Relaxed structures: Fm-3m Au(111) on I4/mmm Ca2ZnN2(001)

5 cells of Au(111) on 3 of Ca2ZnN2(001), with [1-21] along [1-10]; the film is strained by +4.0% and +0.1% in the plane and −2.6% along its normal. The learned potential PET-MAD placed the film on the substrate, for up to three pairs of terminations. DFT then relaxed up to 6 Å on each side of the interface, with the rest of the substrate held and the rest of the film rigid, and the same atoms of each slab alone.

The interface (Au25Ca24N24Zn12), relaxed in r2SCAN+rVV10:
85
Lattice="3.5633 3.5633 0 -7.1265 3.5633 0 0 0 50.4" pbc="T T F"
Ca 0.001 0.002 7.655
Ca -3.562 3.565 7.655
Ca 0.001 3.565 7.655
N -1.784 1.784 7.897
N 1.78 1.784 7.897
N -1.784 5.347 7.897
Zn -1.78 1.784 9.724
Zn 1.783 1.783 9.724
Zn -1.78 5.347 9.724
N -1.779 1.78 11.544
N -5.343 5.343 11.544
N -1.779 5.343 11.544
Ca -3.563 3.562 11.746
Ca 0 3.562 11.746
Ca -3.563 7.126 11.746
Ca -1.782 1.782 13.913
Ca 1.782 1.782 13.913
Ca -1.782 5.345 13.913
N 0 0 14.126
N -3.563 3.563 14.126
N 0 3.563 14.126
Zn 0 0 15.952
Zn -3.563 3.563 15.952
Zn 0 3.563 15.952
N 0 0 17.778
N -3.563 3.563 17.778
N 0 3.563 17.778
Ca -1.782 1.782 17.991
Ca 1.782 1.782 17.991
Ca -1.782 5.345 17.991
Ca 0 0 20.178
Ca -3.563 3.563 20.178
Ca 0 3.563 20.178
N -1.782 1.782 20.391
N 1.782 1.782 20.391
N -1.782 5.345 20.391
Zn -1.782 1.782 22.217
Zn 1.782 1.782 22.217
Zn -1.782 5.345 22.217
N -1.782 1.782 24.043
N 1.782 1.782 24.043
N -1.782 5.345 24.043
Ca 0 0 24.256
Ca -3.563 3.563 24.256
Ca 0 3.563 24.256
Ca -1.78 1.771 26.445
Ca -5.344 5.334 26.445
Ca -1.779 5.335 26.445
N -3.56 3.553 26.623
N 0.003 3.552 26.617
N -3.561 7.115 26.615
Zn 0 3.536 28.445
Zn -3.562 7.092 28.442
Zn -3.553 3.54 28.451
N -0.003 3.503 30.247
N -3.566 7.066 30.243
N -3.565 3.502 30.255
Ca -1.794 1.722 30.675
Ca -5.36 5.274 30.677
Ca -1.779 5.292 30.676
Au -2.829 3.953 33.443
Au -5.665 3.264 33.507
Au 0.027 4.679 33.47
Au -0.65 1.843 33.554
Au 2.194 2.571 33.577
Au -2.324 2.352 35.83
Au -4.429 4.473 35.846
Au -1.603 5.182 35.823
Au -0.146 0.221 35.871
Au 0.544 3.084 35.862
Au 1.028 1.423 38.128
Au -3.96 2.848 38.128
Au -1.11 3.561 38.128
Au 1.741 4.273 38.128
Au -3.248 5.699 38.128
Au -0.624 1.907 40.429
Au 2.227 2.619 40.429
Au -5.612 3.332 40.429
Au -2.761 4.045 40.429
Au 0.089 4.757 40.429
Au -0.138 0.257 42.781
Au -2.276 2.395 42.781
Au 0.575 3.107 42.781
Au -4.414 4.533 42.781
Au -1.563 5.245 42.781

The strained slab of Fm-3m Au(111) alone (Au25), relaxed in r2SCAN+rVV10:
25
Lattice="3.5633 3.5633 0 -7.1265 3.5633 0 0 0 22.4" pbc="T T F"
Au -0.654 1.844 6.597
Au 2.197 2.559 6.597
Au -5.642 3.271 6.595
Au -2.792 3.984 6.596
Au 0.056 4.696 6.589
Au -0.155 0.216 8.919
Au -2.295 2.353 8.918
Au 0.557 3.067 8.918
Au -4.433 4.491 8.918
Au -1.583 5.204 8.919
Au 1.045 1.428 11.2
Au -3.944 2.853 11.2
Au -1.093 3.566 11.2
Au 1.758 4.278 11.2
Au -3.231 5.704 11.2
Au -0.607 1.912 13.501
Au 2.244 2.624 13.501
Au -5.595 3.337 13.501
Au -2.745 4.05 13.501
Au 0.106 4.762 13.501
Au -0.121 0.262 15.853
Au -2.259 2.4 15.853
Au 0.592 3.112 15.853
Au -4.397 4.538 15.853
Au -1.546 5.25 15.853
